Relaxed structures: Fm-3m RbF(100) on P21/c La2Si2O7(001)

6 cells of RbF(100) on 2 of La2Si2O7(001), with [001] along [100]; the film is strained by +4.3% and −2.9% in the plane and +0.1% along its normal. The learned potential PET-MAD placed the film on the substrate, for up to three pairs of terminations. DFT then relaxed up to 6 Å on each side of the interface, with the rest of the substrate held and the rest of the film rigid, and the same atoms of each slab alone.

The interface (42 F, 24 La, 84 O, 42 Rb and 24 Si atoms), relaxed in r2SCAN+rVV10:
216
Lattice="5.4243 0 0 0 17.4915 0 0 0 51.84" pbc="T T F"
O 3.498 3.251 6.573
O 3.498 11.997 6.573
La 1.684 2.153 7.111
La 1.684 10.898 7.111
O 0.544 3.92 7.196
O 0.544 12.666 7.196
Si 4.408 4.219 7.516
Si 4.408 12.964 7.516
O 4.05 5.777 7.551
O 4.05 14.523 7.551
O 1.246 6.981 8.721
O 1.246 15.727 8.721
O 0.098 1.232 8.784
La 4.316 7.543 8.808
O 0.098 9.978 8.784
La 4.316 16.289 8.808
O 2.94 1.236 9.018
O 2.94 9.982 9.018
O 4.152 3.617 9.06
O 4.152 12.363 9.06
Si 4.285 2.062 9.485
Si 4.285 10.808 9.485
Si 1.471 6.635 10.264
Si 1.471 15.381 10.264
O 1.414 5.079 10.735
O 1.414 13.825 10.735
O 2.853 7.35 10.768
O 2.853 16.096 10.768
La 1.464 0.928 11.033
O 0.222 7.448 10.989
La 1.464 9.674 11.033
O 0.222 16.194 10.989
O 4.529 1.913 11.07
O 4.529 10.659 11.07
O 1.965 2.873 12.162
Si 1.575 4.435 12.226
O 1.965 11.619 12.162
Si 1.575 13.181 12.226
La 4.201 7.076 12.913
La 4.201 15.822 12.913
O 2.808 5.109 13.04
O 2.808 13.854 13.04
O 0.219 4.668 13.106
O 0.219 13.414 13.106
O 2.728 0.295 13.203
O 2.728 9.041 13.203
O 0.138 0.736 13.269
O 0.138 9.482 13.269
La 4.169 2.703 13.396
La 4.169 11.449 13.396
Si 1.371 0.062 14.084
O 0.981 7.246 14.147
Si 1.371 8.808 14.084
O 0.981 15.992 14.147
O 3.78 6.428 15.212
O 3.78 15.173 15.212
La 1.494 5.317 15.267
La 1.494 14.063 15.267
O 2.77 3.097 15.403
O 2.77 11.843 15.403
O 1.542 0.685 15.577
O 1.542 9.431 15.577
O 0.181 3.019 15.659
O 0.181 11.764 15.659
Si 1.545 2.225 16.083
Si 1.545 10.971 16.083
Si 4.066 6.52 16.794
Si 4.066 15.266 16.794
O 0.006 5.727 17.219
O 0.006 14.473 17.219
O 4.07 8.061 17.301
O 4.07 16.806 17.301
O 2.841 5.648 17.475
O 2.841 14.394 17.475
La 4.117 3.428 17.61
La 4.117 12.174 17.61
O 1.832 2.318 17.666
O 1.832 11.064 17.666
O 4.63 1.5 18.73
O 4.63 10.246 18.73
Si 4.24 8.684 18.794
Si 4.24 17.43 18.794
La 1.442 6.043 19.481
La 1.442 14.788 19.481
O 0.049 8.01 19.608
O 0.049 16.756 19.608
O 2.884 8.451 19.674
O 2.884 17.197 19.674
O 2.803 3.637 19.837
O 5.393 4.078 19.771
O 2.803 12.383 19.837
O 5.393 12.824 19.771
La 1.41 1.67 19.965
La 1.41 10.415 19.965
Si 4.038 4.292 20.668
O 3.623 5.851 20.742
Si 4.041 13.026 20.68
O 3.679 14.592 20.787
O 0.916 6.58 21.791
La 4.127 7.793 21.811
O 1.112 15.605 21.775
La 4.178 16.578 21.831
O 5.419 1.314 21.923
O 5.381 10.005 21.922
O 2.783 1.403 22.163
O 4.202 3.674 22.175
O 2.748 10.108 22.153
O 4.194 12.367 22.175
Si 4.173 2.117 22.657
Si 4.133 10.816 22.66
Si 1.195 6.544 23.372
Si 1.374 15.425 23.355
O 2.515 7.471 23.724
O 1.39 13.846 23.737
O 2.732 16.204 23.833
O 1.396 5.051 23.981
O 5.393 7.41 24.045
La 1.337 1.167 24.117
La 1.261 9.791 24.069
O 0.154 16.273 24.072
O 4.416 1.779 24.203
O 4.383 10.446 24.204
O 1.76 11.642 25.203
Si 1.26 13.174 25.252
Si 0.995 4.428 25.51
O 1.487 2.886 25.556
La 3.692 6.461 25.633
O 4.837 4.607 25.728
O 5.134 13.233 25.72
La 4.109 15.17 25.737
O 2.109 14.17 26.219
O 1.821 5.447 26.476
Rb 3.625 10.759 27.18
F 3.676 7.715 27.55
F 5.029 16.068 27.678
Rb 0.126 1.359 28.195
Rb 3.004 3.642 28.236
F 0.781 9.939 28.152
F 2.801 0.872 28.483
Rb 0.824 7.139 28.495
Rb 0.707 12.656 28.481
F 0.273 4.023 28.74
Rb 2.427 15.716 28.732
F 3.448 13.124 28.759
Rb 0.42 9.883 31.05
F 0.231 0.997 31.162
Rb 2.945 1.189 31.232
F 3.029 4.088 31.246
F 0.453 7.007 31.224
Rb 0.319 4.038 31.313
Rb 3.169 6.973 31.31
F 3.132 9.774 31.346
Rb 3.139 12.616 31.333
F 0.435 12.844 31.256
F 2.847 15.737 31.349
Rb 0.121 15.673 31.352
Rb 0.329 1.12 34.063
F 3.041 1.12 34.063
F 0.329 4.035 34.063
Rb 3.041 4.035 34.063
Rb 0.329 6.951 34.063
F 3.041 6.951 34.063
F 0.329 9.866 34.063
Rb 3.041 9.866 34.063
Rb 0.329 12.781 34.063
F 3.041 12.781 34.063
F 0.329 15.696 34.063
Rb 3.041 15.696 34.063
F 0.329 1.12 36.859
Rb 3.041 1.12 36.859
Rb 0.329 4.035 36.859
F 3.041 4.035 36.859
F 0.329 6.951 36.859
Rb 3.041 6.951 36.859
Rb 0.329 9.866 36.859
F 3.041 9.866 36.859
F 0.329 12.781 36.859
Rb 3.041 12.781 36.859
Rb 0.329 15.696 36.859
F 3.041 15.696 36.859
Rb 0.329 1.12 39.656
F 3.041 1.12 39.656
F 0.329 4.035 39.656
Rb 3.041 4.035 39.656
Rb 0.329 6.951 39.656
F 3.041 6.951 39.656
F 0.329 9.866 39.656
Rb 3.041 9.866 39.656
Rb 0.329 12.781 39.656
F 3.041 12.781 39.656
F 0.329 15.696 39.656
Rb 3.041 15.696 39.656
Rb 3.05 1.129 42.45
Rb 0.338 4.045 42.45
Rb 3.05 6.96 42.45
Rb 0.338 9.875 42.45
Rb 3.05 12.79 42.45
Rb 0.338 15.706 42.45
F 0.331 1.12 42.48
F 3.043 4.035 42.48
F 0.331 6.95 42.48
F 3.043 9.866 42.48
F 0.331 12.781 42.48
F 3.043 15.696 42.48
F 3.039 1.117 45.199
F 0.327 4.033 45.199
F 3.039 6.948 45.199
F 0.327 9.863 45.199
F 3.039 12.778 45.199
F 0.327 15.694 45.199
Rb 0.328 1.121 45.253
Rb 3.04 4.036 45.253
Rb 0.328 6.952 45.253
Rb 3.04 9.867 45.253
Rb 0.328 12.782 45.253
Rb 3.04 15.697 45.253

The strained slab of Fm-3m RbF(100) alone (42 F and 42 Rb atoms), relaxed in r2SCAN+rVV10:
84
Lattice="5.4243 0 0 0 17.4915 0 0 0 30.24" pbc="T T F"
Rb 0.297 1.111 6.725
Rb 3.009 4.027 6.725
Rb 0.297 6.942 6.725
Rb 3.009 9.857 6.725
Rb 0.297 12.772 6.725
Rb 3.009 15.688 6.725
F 3.009 1.11 6.78
F 0.296 4.026 6.78
F 3.009 6.941 6.78
F 0.296 9.856 6.78
F 3.009 12.771 6.78
F 0.296 15.687 6.78
F 0.297 1.111 9.503
Rb 3.01 1.111 9.534
Rb 0.298 4.026 9.534
F 3.009 4.026 9.503
F 0.297 6.942 9.503
Rb 3.01 6.941 9.534
Rb 0.298 9.857 9.534
F 3.009 9.857 9.503
F 0.297 12.772 9.503
Rb 3.01 12.772 9.534
Rb 0.298 15.687 9.534
F 3.009 15.687 9.503
Rb 0.299 1.11 12.325
F 3.011 1.11 12.325
F 0.299 4.025 12.325
Rb 3.011 4.025 12.325
Rb 0.299 6.941 12.325
F 3.011 6.941 12.325
F 0.299 9.856 12.325
Rb 3.011 9.856 12.325
Rb 0.299 12.771 12.325
F 3.011 12.771 12.325
F 0.299 15.686 12.325
Rb 3.011 15.686 12.325
F 0.299 1.11 15.122
Rb 3.011 1.11 15.122
Rb 0.299 4.025 15.122
F 3.011 4.025 15.122
F 0.299 6.941 15.122
Rb 3.011 6.941 15.122
Rb 0.299 9.856 15.122
F 3.011 9.856 15.122
F 0.299 12.771 15.122
Rb 3.011 12.771 15.122
Rb 0.299 15.686 15.122
F 3.011 15.686 15.122
Rb 0.299 1.11 17.918
F 3.011 1.11 17.918
F 0.299 4.025 17.918
Rb 3.011 4.025 17.918
Rb 0.299 6.941 17.918
F 3.011 6.941 17.918
F 0.299 9.856 17.918
Rb 3.011 9.856 17.918
Rb 0.299 12.771 17.918
F 3.011 12.771 17.918
F 0.299 15.686 17.918
Rb 3.011 15.686 17.918
F 0.302 1.11 20.743
Rb 3.02 1.119 20.712
Rb 0.308 4.035 20.712
F 3.014 4.025 20.743
F 0.302 6.94 20.743
Rb 3.02 6.95 20.712
Rb 0.308 9.865 20.712
F 3.014 9.856 20.743
F 0.302 12.771 20.743
Rb 3.02 12.78 20.712
Rb 0.308 15.696 20.712
F 3.014 15.686 20.743
Rb 0.298 1.111 23.515
F 3.009 1.107 23.461
F 0.297 4.023 23.461
Rb 3.01 4.026 23.515
Rb 0.298 6.941 23.515
F 3.009 6.938 23.461
F 0.297 9.853 23.461
Rb 3.01 9.857 23.515
Rb 0.298 12.772 23.515
F 3.009 12.768 23.461
F 0.297 15.684 23.461
Rb 3.01 15.687 23.515
